Relaxed structures from a DFT study of Be on Si's site in Si (Fd-3m)

They can include metastable forms and reference structures, such as a clean host or a free molecule. Learned potentials proposed many of the starting structures, and made any amorphous part.

A periodic cell (BeSi255, charge -1, net moment 1 μB), relaxed in DD-r2SCAN (8.5% exact exchange):
256
Lattice="-10.8755 10.8755 10.8755 10.8755 -10.8755 10.8755 10.8755 10.8755 -10.8755" pbc="T T T"
Si 8.158 10.873 -8.158
Si 6.798 9.516 -6.796
Si 5.438 5.439 -5.439
Si 8.16 8.153 -5.442
Si 5.438 10.876 -5.436
Si 6.798 6.799 -4.079
Si 12.267 6.789 -4.111
Si 4.077 9.517 -4.077
Si 9.526 9.51 -4.084
Si 6.798 12.236 -4.075
Si 4.077 14.954 -4.074
Si 5.436 2.721 -2.721
Si 10.876 2.719 -2.72
Si 16.307 2.719 -2.719
Si 8.158 5.436 -2.721
Si 13.602 5.427 -2.728
Si 10.892 8.147 -2.736
Si 5.438 8.158 -2.718
Si 2.719 10.879 -2.715
Si 8.162 10.873 -2.721
Si 5.438 13.598 -2.711
Si 2.72 16.315 -2.712
Si 4.081 1.361 -1.361
Si 9.517 1.36 -1.36
Si 14.956 1.357 -1.358
Si 1.359 4.078 -1.359
Si 6.798 4.079 -1.36
Si 12.238 4.08 -1.363
Si 4.077 6.798 -1.359
Si 9.524 6.796 -1.368
Si 6.798 9.519 -1.358
Si 4.074 12.242 -1.352
Si 1.358 14.954 -1.355
Si 0.001 -0.001 0
Si 5.431 0 0
Si 10.874 -0.001 0.001
Si 16.312 -0.003 0.002
Si 2.719 2.718 -0.001
Si 8.156 2.718 0.001
Si 13.594 2.718 -0.001
Si 0.002 5.439 0.002
Si 5.437 5.437 0
Si 10.877 5.436 -0.001
Si 2.719 8.159 0.001
Si 8.161 8.157 -0.005
Si 0.001 10.877 0.001
Si 5.438 10.883 0.004
Si 2.723 13.609 0.015
Si -0.001 16.319 0
Si 9.512 -1.358 1.359
Si 14.953 -1.361 1.362
Si 1.363 1.356 1.361
Si 6.798 1.356 1.358
Si 12.235 1.36 1.359
Si 17.673 1.358 1.36
Si -1.359 4.077 1.36
Si 4.079 4.076 1.36
Si 9.516 4.079 1.359
Si 14.954 4.079 1.358
Si 1.361 6.798 1.362
Si 6.799 6.797 1.357
Si 12.235 6.799 1.358
Si -1.36 9.516 1.359
Si 4.077 9.52 1.36
Si 9.515 9.519 1.358
Si 1.358 12.239 1.36
Si 6.786 12.25 1.37
Si -1.356 14.952 1.358
Si 4.044 14.99 1.396
Si 1.373 17.643 1.371
Si -1.357 20.388 1.361
Si 10.868 -2.721 2.721
Si 16.313 -2.72 2.72
Si 2.726 -0.01 2.708
Si 8.156 0 2.725
Si 13.593 -0.001 2.72
Si 0.002 2.717 2.718
Si 5.438 2.714 2.719
Si 10.878 2.721 2.72
Si 16.313 2.719 2.719
Si -2.719 5.438 2.719
Si 2.719 5.437 2.72
Si 8.156 5.437 2.719
Si 13.595 5.439 2.719
Si 0 8.158 2.72
Si 5.439 8.159 2.717
Si 10.874 8.158 2.718
Si -2.722 10.873 2.72
Si 2.72 10.882 2.721
Si 8.152 10.883 2.718
Si -0.001 13.595 2.725
Si 5.427 13.625 2.729
Si -2.715 16.313 2.719
Si 0.009 19.024 2.708
Si 5.35 -2.756 2.807
Si 2.755 16.402 2.807
Si 6.786 -1.374 4.049
Si 1.373 14.965 4.049
Si 9.504 -4.076 4.081
Si 14.953 -4.079 4.078
Si 1.392 -1.392 4.07
Si 12.231 -1.361 4.078
Si 4.08 1.349 4.077
Si -1.351 1.351 4.077
Si 9.518 1.361 4.076
Si 14.953 1.36 4.079
Si -4.076 4.075 4.079
Si 1.359 4.077 4.08
Si 6.796 4.076 4.078
Si 12.236 4.08 4.079
Si -1.36 6.798 4.079
Si 4.079 6.798 4.078
Si 9.515 6.798 4.079
Si -4.081 9.514 4.079
Si 1.36 9.52 4.078
Si 6.796 9.52 4.079
Si -1.362 12.233 4.076
Si 4.075 12.247 4.081
Si -4.077 14.955 4.078
Si -1.35 17.671 4.077
Si 10.868 -5.436 5.436
Si 5.349 -5.35 5.401
Si 2.774 -2.776 5.382
Si 8.137 -2.719 5.438
Si 13.592 -2.719 5.438
Si 0.017 -0.017 5.428
Si 5.448 -0.01 5.43
Si 10.872 -0.001 5.439
Si -2.714 2.714 5.439
Si 2.722 2.715 5.434
Si 8.157 2.718 5.438
Si 13.594 2.719 5.44
Si -5.436 5.436 5.441
Si -0.001 5.437 5.439
Si 5.436 5.437 5.437
Si 10.876 5.439 5.439
Si -2.72 8.156 5.44
Si 2.718 8.159 5.438
Si 8.156 8.159 5.438
Si -5.44 10.875 5.439
Si 0.001 10.879 5.439
Si 5.435 10.882 5.436
Si -2.719 13.593 5.438
Si 2.718 13.614 5.438
Si 0.009 16.302 5.43
Si 9.512 -6.797 6.799
Si 14.953 -6.795 6.795
Si 6.786 -4.108 6.783
Si 12.231 -4.079 6.796
Si 4.086 -1.393 6.764
Si 9.508 -1.365 6.792
Si 1.365 1.349 6.791
Si 6.795 1.356 6.794
Si 12.233 1.359 6.797
Si -1.361 4.077 6.801
Si 4.076 4.076 6.797
Si 9.515 4.078 6.797
Si -4.079 6.797 6.801
Si 1.358 6.798 6.799
Si 6.795 6.798 6.795
Si 12.235 6.797 6.801
Si -6.797 9.515 6.801
Si -1.359 9.518 6.797
Si 4.078 9.52 6.796
Si 9.516 9.516 6.799
Si -4.079 12.235 6.797
Si 1.365 12.242 6.792
Si 6.797 12.239 6.799
Si -1.357 14.955 6.794
Si 4.107 14.965 6.783
Si 5.448 -2.727 8.147
Si 2.728 -0.017 8.14
Si 10.874 -8.156 8.156
Si 8.156 -5.432 8.157
Si 13.593 -5.437 8.156
Si 10.872 -2.718 8.156
Si 8.156 -0.001 8.156
Si 0.002 2.713 8.154
Si 5.439 2.717 8.155
Si 10.876 2.72 8.158
Si -2.723 5.437 8.165
Si 2.717 5.437 8.157
Si 8.154 5.439 8.154
Si -5.44 8.155 8.164
Si -0.004 8.156 8.16
Si 5.436 8.158 8.156
Si 10.876 8.158 8.16
Si -8.158 10.874 8.16
Si -2.72 10.874 8.158
Si 2.717 10.879 8.156
Si 8.155 10.877 8.156
Si 9.517 -9.517 9.517
Si 6.798 -6.799 9.513
Si 4.08 -4.08 9.506
Si 9.518 -4.081 9.518
Si 1.365 -1.366 9.506
Si 6.795 -1.363 9.513
Si 12.233 -1.359 9.515
Si -1.361 1.361 9.518
Si 4.079 1.35 9.507
Si 9.515 1.358 9.515
Si -4.089 4.089 9.532
Si 1.356 4.077 9.517
Si 6.796 4.077 9.515
Si -6.8 6.8 9.528
Si -1.367 6.801 9.523
Si 4.077 6.797 9.516
Si 9.514 6.794 9.514
Si -9.511 9.51 9.524
Si -4.079 9.517 9.52
Si 1.359 9.518 9.515
Si 6.797 9.516 9.517
Si 8.156 -8.156 10.875
Si 5.438 -5.438 10.871
Si 2.722 -2.723 10.872
Si 8.157 -2.719 10.875
Si 0.002 -0.002 10.87
Si 5.439 -0.002 10.874
Si -2.725 2.724 10.881
Si 2.718 2.713 10.87
Si 8.157 2.719 10.876
Si -5.449 5.448 10.906
Si -0.008 5.437 10.879
Si 5.438 5.438 10.875
Si -8.157 8.157 10.895
Si -2.734 8.152 10.89
Si 2.716 8.156 10.876
Si 8.157 8.156 10.874
Si 6.796 -4.079 12.233
Si 4.076 -1.36 12.233
Si 1.356 1.36 12.234
Si 6.796 1.358 12.234
Si -1.375 4.089 12.246
Si 4.077 4.075 12.232
Si 1.355 6.797 12.236
Si 6.799 6.796 12.236
Si -6.768 9.502 12.246
Si -4.115 6.831 12.271
Si 5.436 -2.72 13.594
Si 2.717 0.001 13.594
Si -0.008 2.723 13.594
Si 5.437 2.719 13.595
Si -2.75 5.448 13.605
Si 2.716 5.436 13.593
Be -6.744 6.744 14.9
Si 4.079 -4.079 14.955
Si 1.358 -1.358 14.955
Si -1.367 1.367 14.958
Si 4.077 1.36 14.954
Si -4.115 4.115 14.988
Si 1.355 4.079 14.954
Si 2.718 -2.719 16.316
Si -0.004 0.004 16.313
Si -2.734 2.734 16.309
Si 2.716 2.719 16.313
Si 1.359 1.359 17.675

A periodic cell (BeSi255, charge -2), relaxed in DD-r2SCAN (8.5% exact exchange):
256
Lattice="-10.8755 10.8755 10.8755 10.8755 -10.8755 10.8755 10.8755 10.8755 -10.8755" pbc="T T T"
Si 9.523 9.516 -9.516
Si 8.165 10.878 -8.154
Si 10.884 8.166 -8.145
Si 9.517 6.8 -6.802
Si 6.801 9.518 -6.798
Si 5.437 5.437 -5.435
Si 10.876 5.443 -5.436
Si 8.161 8.159 -5.436
Si 5.439 10.876 -5.438
Si 4.079 4.077 -4.073
Si 9.517 4.081 -4.078
Si 14.954 4.083 -4.079
Si 6.799 6.799 -4.078
Si 12.243 6.809 -4.087
Si 4.078 9.517 -4.079
Si 9.527 9.525 -4.087
Si 6.801 12.236 -4.079
Si 5.434 2.717 -2.709
Si 10.874 2.718 -2.718
Si 16.312 2.721 -2.719
Si 2.716 5.436 -2.713
Si 8.154 5.436 -2.715
Si 13.592 5.443 -2.72
Si 5.435 8.157 -2.718
Si 10.877 8.16 -2.721
Si 8.161 10.874 -2.72
Si 5.439 13.594 -2.719
Si 2.719 16.313 -2.718
Si 9.512 1.364 -1.356
Si 14.953 1.36 -1.359
Si 20.393 1.355 -1.356
Si 6.796 4.079 -1.351
Si 12.234 4.081 -1.361
Si 4.082 6.795 -1.356
Si 9.517 6.8 -1.361
Si 1.359 9.513 -1.357
Si 6.799 9.517 -1.361
Si 4.077 12.235 -1.359
Si 4.072 17.675 -1.357
Si 4.077 1.36 -1.341
Si 1.367 4.069 -1.347
Si 0.008 0.011 0.01
Si 5.434 0.002 0.027
Si 10.869 -0.001 0.003
Si 16.314 0 0.001
Si 2.72 2.717 0.027
Si 8.146 2.708 0.01
Si 13.591 2.719 0.001
Si 0.002 5.435 0.003
Si 5.425 5.429 0.01
Si 10.871 5.436 0.002
Si 16.311 5.438 0.001
Si 2.716 8.151 0.003
Si 8.154 8.154 0.002
Si -0.001 10.877 0.001
Si 5.437 10.874 0.001
Si 2.718 13.597 0.001
Si 8.155 13.593 0.001
Si 0.001 16.317 0.002
Si 9.503 -1.35 1.369
Si 14.952 -1.358 1.361
Si 4.042 -1.33 1.389
Si 1.388 1.325 1.389
Si 6.767 1.394 1.389
Si 12.229 1.361 1.361
Si 17.676 1.358 1.361
Si 4.112 4.049 1.389
Si -1.349 4.07 1.369
Si 9.507 4.079 1.36
Si 14.953 4.077 1.361
Si 1.367 6.785 1.369
Si 6.796 6.79 1.36
Si 12.234 6.799 1.357
Si -1.359 9.513 1.36
Si 4.079 9.511 1.361
Si 9.517 9.517 1.357
Si 1.359 12.234 1.361
Si 6.795 12.236 1.361
Si 4.076 14.959 1.361
Si 1.358 17.681 1.36
Si 5.434 -2.692 2.722
Si 10.869 -2.717 2.718
Si 16.314 -2.718 2.72
Si 8.129 0.002 2.722
Si 13.591 0.001 2.72
Si 0.026 2.717 2.722
Si 10.865 2.717 2.722
Si 16.314 2.718 2.72
Si -2.715 5.436 2.718
Si 2.72 5.411 2.722
Si 8.146 5.429 2.731
Si 13.591 5.438 2.72
Si 5.434 8.147 2.722
Si 0.001 8.151 2.718
Si 10.874 8.157 2.721
Si 2.718 10.873 2.72
Si 8.155 10.874 2.719
Si -0.001 13.597 2.72
Si 5.436 13.597 2.72
Si -2.72 16.313 2.72
Si 2.72 16.323 2.722
Si 2.804 0.086 2.805
Si 5.351 2.633 2.805
Si 1.388 -1.33 4.044
Si 6.767 4.049 4.044
Si 4.077 -4.06 4.079
Si 9.512 -4.076 4.084
Si 14.953 -4.078 4.079
Si 12.229 -1.358 4.08
Si 6.767 -1.33 4.114
Si -1.343 1.36 4.079
Be 4.077 1.36 4.079
Si 9.497 1.36 4.079
Si 14.953 1.359 4.079
Si 1.388 4.049 4.114
Si -4.075 4.077 4.08
Si 12.229 4.077 4.077
Si -1.358 6.795 4.084
Si 4.077 6.78 4.079
Si 9.512 6.795 4.074
Si -4.081 9.517 4.08
Si 1.359 9.511 4.08
Si 6.795 9.511 4.078
Si -1.361 12.235 4.079
Si 4.077 12.235 4.079
Si 1.36 14.959 4.078
Si 5.434 -5.428 5.436
Si 10.874 -5.438 5.437
Si 2.72 -2.692 5.436
Si 8.146 -2.709 5.427
Si 13.591 -2.718 5.438
Si 0.026 0.003 5.436
Si 10.865 0.002 5.436
Si 5.351 0.086 5.352
Si 2.804 2.633 5.352
Si -2.71 2.717 5.436
Si 8.129 2.717 5.436
Si 13.591 2.718 5.438
Si -5.437 5.437 5.438
Si 0.008 5.429 5.427
Si 5.434 5.411 5.436
Si 10.869 5.436 5.44
Si 2.72 8.147 5.436
Si -2.72 8.157 5.437
Si 8.153 8.151 5.44
Si -5.44 10.876 5.441
Si -0.001 10.874 5.438
Si 5.436 10.873 5.438
Si -2.72 13.595 5.44
Si 2.718 13.597 5.438
Si 9.517 -6.798 6.801
Si 6.796 -4.071 6.798
Si 12.234 -4.08 6.801
Si 9.507 -1.36 6.798
Si 4.112 -1.33 6.768
Si 6.767 1.325 6.768
Si 1.388 1.395 6.768
Si 12.229 1.358 6.796
Si 4.042 4.049 6.768
Si -1.353 4.079 6.798
Si 9.503 4.07 6.789
Si 14.952 4.077 6.797
Si -4.08 6.799 6.801
Si 1.358 6.79 6.798
Si 6.787 6.785 6.789
Si 12.231 6.795 6.797
Si -6.8 9.518 6.803
Si -1.363 9.517 6.801
Si 4.076 9.511 6.796
Si 9.513 9.513 6.797
Si -4.081 12.237 6.803
Si 1.359 12.236 6.797
Si 6.795 12.234 6.797
Si 5.425 -2.709 8.148
Si 2.72 0.002 8.13
Si 8.146 0.011 8.148
Si 0.008 2.708 8.148
Si 5.434 2.717 8.13
Si 2.729 5.429 8.148
Si 10.876 -8.155 8.163
Si 8.154 -5.434 8.155
Si 10.871 -2.717 8.155
Si 13.591 0 8.157
Si 10.869 2.72 8.155
Si -2.717 5.436 8.155
Si 8.153 5.435 8.154
Si -5.438 8.159 8.163
Si 0.001 8.154 8.155
Si 5.438 8.151 8.155
Si 10.876 8.159 8.16
Si -8.155 10.878 8.167
Si -2.722 10.874 8.163
Si 2.718 10.874 8.157
Si 8.155 10.877 8.157
Si 6.799 -6.797 9.519
Si 4.082 -4.076 9.514
Si 9.517 -4.081 9.519
Si 1.367 -1.35 9.504
Si 6.796 -1.36 9.509
Si -1.358 1.364 9.514
Si 4.077 1.36 9.499
Si 9.512 1.355 9.514
Si -4.08 4.081 9.518
Si 1.358 4.079 9.509
Si 6.787 4.069 9.505
Si 12.231 4.078 9.515
Si -1.363 6.8 9.519
Si 4.072 6.795 9.514
Si 9.512 6.795 9.514
Si -9.518 9.516 9.524
Si -4.088 9.525 9.529
Si 1.355 9.517 9.518
Si 6.796 9.513 9.515
Si 8.161 -8.155 10.878
Si 2.716 -2.717 10.871
Si 8.154 -2.717 10.873
Si 0.001 -0.001 10.871
Si 5.434 0.003 10.866
Si 2.72 2.717 10.866
Si 8.153 2.72 10.871
Si -5.438 5.443 10.878
Si 0.001 5.436 10.873
Si 5.438 5.436 10.871
Si -8.147 8.166 10.885
Si -2.723 8.16 10.879
Si 2.719 8.157 10.876
Si 8.159 8.158 10.878
Si 6.799 -4.08 12.236
Si 4.079 -1.358 12.231
Si 1.36 1.361 12.231
Si 6.795 1.358 12.231
Si -1.363 4.081 12.236
Si 4.076 4.077 12.231
Si 9.513 4.078 12.233
Si -4.088 6.809 12.244
Si 1.355 6.799 12.236
Si 6.796 6.795 12.233
Si 5.436 -2.718 13.593
Si 2.718 0.001 13.593
Si 8.155 0 13.593
Si -0.001 2.719 13.593
Si 5.436 2.718 13.593
Si -2.722 5.443 13.594
Si 2.718 5.437 13.593
Si 4.077 -4.078 14.954
Si 1.359 -1.358 14.954
Si -1.361 1.36 14.954
Si 4.077 1.36 14.954
Si -4.081 4.083 14.956
Si 1.359 4.077 14.955
Si 6.795 4.077 14.954
Si 2.718 -2.718 16.316
Si -0.001 0 16.316
Si -2.721 2.721 16.314
Si 2.718 2.718 16.316
Si 1.36 1.358 17.678

A periodic cell (BeSi255, net moment 2 μB), relaxed in r2SCAN:
256
Lattice="-10.8885 10.8885 10.8885 10.8885 -10.8885 10.8885 10.8885 10.8885 -10.8885" pbc="T T T"
Si 9.531 9.525 -9.525
Si 10.898 8.163 -8.163
Si 8.168 10.887 -8.166
Si 9.534 6.803 -6.803
Si 6.805 9.527 -6.805
Si 16.244 5.494 -5.494
Si 13.66 8.078 -5.494
Si 5.444 5.445 -5.445
Si 10.89 5.439 -5.439
Si 8.167 8.165 -5.446
Si 5.443 10.889 -5.443
Si 4.083 4.085 -4.084
Si 9.526 4.083 -4.083
Si 14.979 4.097 -4.097
Si 6.806 6.806 -4.083
Si 12.263 6.813 -4.097
Si 4.083 9.529 -4.081
Si 9.533 9.523 -4.086
Si 6.806 12.25 -4.082
Si 4.082 14.972 -4.082
Si 5.444 2.724 -2.724
Si 10.887 2.721 -2.721
Si 16.326 2.723 -2.723
Si 2.721 5.444 -2.722
Si 8.165 5.443 -2.721
Si 13.605 5.439 -2.724
Si 5.443 8.166 -2.722
Si 10.889 8.16 -2.723
Si 2.72 10.892 -2.719
Si 8.167 10.888 -2.722
Si 5.444 13.614 -2.718
Si 2.725 16.336 -2.719
Si 4.086 1.363 -1.363
Si 9.527 1.361 -1.361
Si 14.969 1.361 -1.361
Si 1.36 4.083 -1.361
Si 6.804 4.084 -1.361
Si 12.249 4.083 -1.36
Si 4.083 6.805 -1.361
Si 9.527 6.803 -1.361
Si 14.969 6.803 -1.368
Si 1.36 9.528 -1.361
Si 6.806 9.527 -1.361
Si 4.084 12.256 -1.354
Si 1.365 14.976 -1.355
Si 0.003 -0.003 0.003
Si 5.443 0 0
Si 10.889 0.001 0
Si 16.331 -0.001 0.001
Si 2.723 2.718 0.001
Si 8.166 2.723 0
Si 13.609 2.722 0.001
Si 5.443 5.443 0.001
Si 10.887 5.443 0.001
Si 2.721 8.166 -0.001
Si 8.165 8.166 0.001
Si 0 10.889 0.001
Si 5.444 10.89 0.002
Si 2.725 13.623 0.013
Si 0.012 16.336 0.014
Si 4.119 -1.373 1.373
Si 9.527 -1.358 1.358
Si 14.97 -1.361 1.362
Si 1.367 1.355 1.365
Si 6.808 1.362 1.358
Si 12.249 1.361 1.361
Si 17.693 1.361 1.36
Si -1.362 4.082 1.36
Si 4.083 4.082 1.362
Si 9.527 4.084 1.361
Si 14.971 4.084 1.36
Si 1.358 6.806 1.359
Si 6.804 6.804 1.362
Si 12.249 6.806 1.36
Si -1.362 9.528 1.362
Si 4.082 9.528 1.361
Si 9.527 9.527 1.36
Si 1.363 12.255 1.365
Si 6.802 12.253 1.364
Si -1.356 14.974 1.365
Si 4.073 15.004 1.391
Si 1.393 17.684 1.391
Si 10.884 -2.721 2.722
Si 16.332 -2.722 2.722
Si 2.732 -0.019 2.721
Si 8.166 0.001 2.723
Si 13.609 0 2.723
Si 0.003 2.718 2.722
Si 5.444 2.718 2.722
Si 10.89 2.724 2.722
Si 16.332 2.722 2.723
Si -2.722 5.444 2.723
Si 2.721 5.443 2.721
Si 8.165 5.443 2.723
Si 13.611 5.445 2.722
Si -0.001 8.166 2.722
Si 5.444 8.166 2.722
Si 10.888 8.166 2.723
Si -2.723 10.888 2.723
Si 2.723 10.89 2.724
Si 8.164 10.89 2.722
Si 0 13.611 2.729
Si 5.44 13.621 2.726
Si -2.722 16.334 2.724
Si 5.378 -2.788 2.789
Si 2.771 16.382 2.811
Be 4.116 -4.05 4.05
Si 6.793 -1.372 4.047
Si 9.52 -4.081 4.081
Si 14.971 -4.083 4.083
Si 1.393 -1.39 4.093
Si 12.248 -1.361 4.083
Si -1.355 1.354 4.082
Si 4.085 1.355 4.081
Si 9.529 1.363 4.08
Si 14.971 1.361 4.083
Si -4.082 4.081 4.083
Si 1.361 4.082 4.084
Si 6.804 4.082 4.083
Si 12.25 4.085 4.083
Si -1.362 6.805 4.084
Si 4.083 6.805 4.083
Si 9.527 6.805 4.083
Si -4.084 9.527 4.085
Si 1.361 9.528 4.083
Si 6.805 9.528 4.084
Si -1.361 12.25 4.085
Si 4.081 12.256 4.085
Si -4.083 14.972 4.083
Si 1.374 14.985 4.076
Si 10.885 -5.441 5.441
Si 8.147 -2.721 5.434
Si 13.608 -2.721 5.445
Si 0.011 -0.013 5.441
Si 5.445 -0.019 5.434
Si 10.884 -0.001 5.443
Si -2.719 2.719 5.446
Si 2.724 2.719 5.442
Si 8.165 2.719 5.443
Si 13.61 2.722 5.445
Si -5.444 5.443 5.446
Si 0 5.444 5.445
Si 5.445 5.443 5.445
Si 10.888 5.444 5.445
Si -2.723 8.166 5.446
Si 2.723 8.166 5.443
Si 8.167 8.166 5.445
Si -5.445 10.888 5.445
Si -0.001 10.887 5.445
Si 5.442 10.89 5.443
Si -2.724 13.61 5.445
Si 2.716 13.613 5.45
Si 9.521 -6.801 6.801
Si 6.775 -4.093 6.773
Si 12.248 -4.084 6.805
Si 4.073 -1.39 6.773
Si 9.52 -1.365 6.799
Si 1.365 1.356 6.801
Si 6.801 1.355 6.799
Si 12.249 1.361 6.806
Si -1.361 4.083 6.806
Si 4.082 4.082 6.805
Si 9.527 4.083 6.806
Si -4.084 6.806 6.807
Si 1.362 6.806 6.804
Si 6.807 6.806 6.808
Si 12.249 6.805 6.806
Si -6.806 9.527 6.807
Si -1.361 9.527 6.805
Si 4.083 9.528 6.805
Si 9.527 9.528 6.806
Si -4.084 12.25 6.805
Si 1.36 12.249 6.806
Si 6.801 12.255 6.803
Si 10.886 -8.166 8.166
Si 8.153 -5.441 8.154
Si 5.44 -2.725 8.156
Si 10.884 -2.722 8.163
Si 2.725 -0.013 8.154
Si 8.163 -0.003 8.163
Si 0 2.721 8.166
Si 5.444 2.718 8.163
Si 10.889 2.723 8.168
Si -2.723 5.445 8.17
Si 2.721 5.444 8.166
Si 8.17 5.443 8.17
Si -5.444 8.167 8.171
Si 0.001 8.167 8.165
Si 5.444 8.166 8.167
Si 10.891 8.167 8.171
Si -8.166 10.888 8.17
Si -2.722 10.889 8.165
Si 2.721 10.887 8.167
Si 8.165 10.89 8.166
Si 9.526 -9.527 9.527
Si 6.801 -6.803 9.522
Si 9.52 -4.082 9.521
Si 1.363 -1.365 9.522
Si 6.802 -1.363 9.524
Si -1.361 1.361 9.527
Si 4.084 1.354 9.521
Si 9.528 1.362 9.528
Si -4.087 4.09 9.534
Si 1.36 4.083 9.527
Si 6.806 4.082 9.528
Si -6.804 6.807 9.534
Si -1.36 6.809 9.526
Si 4.082 6.805 9.528
Si 9.534 6.807 9.535
Si -9.522 9.524 9.534
Si -4.08 9.531 9.527
Si 1.361 9.527 9.527
Si 6.804 9.528 9.528
Si 8.165 -8.166 10.888
Si 5.442 -5.443 10.888
Si 10.885 -5.446 10.885
Si 2.723 -2.724 10.888
Si 8.164 -2.722 10.887
Si 0 -0.001 10.888
Si 5.444 -0.001 10.887
Si -2.725 2.726 10.891
Si 2.72 2.719 10.885
Si 8.167 2.723 10.89
Si -0.004 5.445 10.89
Si 5.443 5.444 10.888
Si -5.443 5.455 10.908
Si -8.156 8.168 10.908
Si -2.722 8.166 10.888
Si 2.721 8.166 10.889
Si 8.168 8.166 10.89
Si 6.805 -4.084 12.249
Si 4.082 -1.361 12.249
Si 1.36 1.361 12.249
Si 4.083 4.081 12.248
Si 6.805 6.805 12.25
Si 6.806 1.361 12.25
Si -1.368 4.09 12.254
Si -4.095 6.842 12.261
Si 1.359 6.806 12.25
Si 5.444 -2.722 13.611
Si 2.721 0.001 13.611
Si -0.004 2.726 13.61
Si 5.443 2.722 13.611
Si 2.72 5.443 13.61
Si -2.742 5.455 13.609
Si 4.083 -4.083 14.972
Si 1.358 -1.359 14.971
Si -1.368 1.368 14.971
Si 4.083 1.361 14.972
Si -4.113 4.115 14.982
Si 1.36 4.083 14.972
Si 2.721 -2.721 16.335
Si -0.004 0.004 16.334
Si -2.736 2.734 16.33
Si 2.721 2.722 16.333
Si 1.36 1.361 17.694
